Relaxed crystal structures

Sr2PtGa3 (P-6m2), relaxed in r2SCAN:
{"group": "P-6m2", "cell": {"a": 4.31, "c": 9.35}, "sites": [["Sr", "2g", 0, 0, 0.2424], ["Pt", "1c", "1/3", "2/3", 0], ["Ga", "1d", "1/3", "2/3", 0.5], ["Ga", "1e", "2/3", "1/3", 0], ["Ga", "1f", "2/3", "1/3", 0.5]]}

Sr2IrGa3 (P-6m2), relaxed in r2SCAN:
{"group": "P-6m2", "cell": {"a": 4.273, "c": 9.372}, "sites": [["Sr", "2g", 0, 0, 0.2363], ["Ir", "1c", "1/3", "2/3", 0], ["Ga", "1d", "1/3", "2/3", 0.5], ["Ga", "1e", "2/3", "1/3", 0], ["Ga", "1f", "2/3", "1/3", 0.5]]}

Ca2IrGa3 (P63/mmc), relaxed in r2SCAN:
{"group": "P6_3/mmc", "cell": {"a": 5.492, "c": 8.65}, "sites": [["Ca", "4f", "1/3", "2/3", 0.0527], ["Ir", "2a", 0, 0, 0], ["Ga", "6h", 0.8381, 0.6762, 0.25]]}

LaIr2Ga3 (P6/mmm), relaxed in r2SCAN:
{"group": "P6/mmm", "cell": {"a": 5.517, "c": 4.117}, "sites": [["La", "1a", 0, 0, 0], ["Ir", "2c", "1/3", "2/3", 0], ["Ga", "3g", 0.5, 0, 0.5]]}
